Relaxed surfaces of NbZr2Te3 (P-62m)

Miller indices refer to the conventional cell with roughly a = 6.5 Å, c = 3.8 Å. A slab's termination, or an adsorbate's site, needn't be the most stable one. Unless it was free, the lattice is the bulk crystal's, which may come from another functional.

A (10-10) slab with N added as an adsorbate (1 N, 8 Nb, 24 Te and 16 Zr atoms), relaxed in RPBE with the first 36 atoms held:
49
Lattice="7.6559 0 0 0 13.1531 0 0 0 26.4295" pbc="T T F"
Te 1.914 5.473 6.303
Te 5.742 5.473 6.303
Te 1.914 1.007 6.449
Te 5.742 1.007 6.449
Zr 0 3.222 6.974
Zr 3.828 3.222 6.974
Te 1.914 8.76 7.968
Te 5.742 8.76 7.968
Nb 0 6.562 8.223
Nb 3.828 6.562 8.223
Nb 0 0.935 8.609
Nb 3.828 0.935 8.609
Zr 0 3.288 10.047
Zr 3.828 3.288 10.047
Te 1.914 5.503 10.008
Te 5.742 5.503 10.008
Zr 0 9.865 10.047
Zr 3.828 9.865 10.047
Te 1.914 12.079 10.008
Te 5.742 12.079 10.008
Zr 0 0 11.945
Zr 3.828 0 11.945
Zr 0 6.577 11.945
Zr 3.828 6.577 11.945
Te 1.914 2.214 11.984
Te 5.742 2.214 11.984
Te 1.914 8.791 11.984
Te 5.742 8.791 11.984
Nb 0 3.288 13.844
Nb 3.828 3.288 13.844
Te 1.914 5.436 13.844
Te 5.742 5.436 13.844
Nb 0 9.865 13.844
Nb 3.828 9.865 13.844
Te 1.914 12.012 13.844
Te 5.742 12.012 13.844
Te 1.914 2.176 15.638
Zr 0 6.841 15.6
Zr 3.827 6.841 15.599
Te 5.741 1.911 15.922
Te 1.914 9.102 15.885
Te 5.742 9.166 15.9
Zr 0.337 12.89 15.993
Zr 3.488 12.887 15.996
Zr 3.873 3.979 16.783
Zr 7.611 3.978 16.783
N 1.912 12.456 17.08
Te 1.914 5.868 17.838
Te 5.742 5.937 17.844

A (10-10) slab (8 Nb, 24 Te and 16 Zr atoms), relaxed in RPBE with the first 36 atoms held:
48
Lattice="7.6559 0 0 0 13.1531 0 0 0 26.4295" pbc="T T F"
Te 1.914 5.473 6.303
Te 5.742 5.473 6.303
Te 1.914 1.007 6.449
Te 5.742 1.007 6.449
Zr 0 3.222 6.974
Zr 3.828 3.222 6.974
Te 1.914 8.76 7.968
Te 5.742 8.76 7.968
Nb 0 6.562 8.223
Nb 3.828 6.562 8.223
Nb 0 0.935 8.609
Nb 3.828 0.935 8.609
Zr 0 3.288 10.047
Zr 3.828 3.288 10.047
Te 1.914 5.503 10.008
Te 5.742 5.503 10.008
Zr 0 9.865 10.047
Zr 3.828 9.865 10.047
Te 1.914 12.079 10.008
Te 5.742 12.079 10.008
Zr 0 0 11.945
Zr 3.828 0 11.945
Zr 0 6.577 11.945
Zr 3.828 6.577 11.945
Te 1.914 2.214 11.984
Te 5.742 2.214 11.984
Te 1.914 8.791 11.984
Te 5.742 8.791 11.984
Nb 0 3.288 13.844
Nb 3.828 3.288 13.844
Te 1.914 5.436 13.844
Te 5.742 5.436 13.844
Nb 0 9.865 13.844
Nb 3.828 9.865 13.844
Te 1.914 12.012 13.844
Te 5.742 12.012 13.844
Zr 0 0.012 15.553
Zr 3.828 0.012 15.553
Zr 0 6.918 15.583
Zr 3.828 6.918 15.583
Te 1.914 2.123 15.806
Te 5.742 2.123 15.807
Te 1.914 9.206 15.918
Te 5.742 9.206 15.918
Zr 0 4.083 16.748
Zr 3.828 4.083 16.748
Te 1.914 5.989 17.848
Te 5.742 5.99 17.848
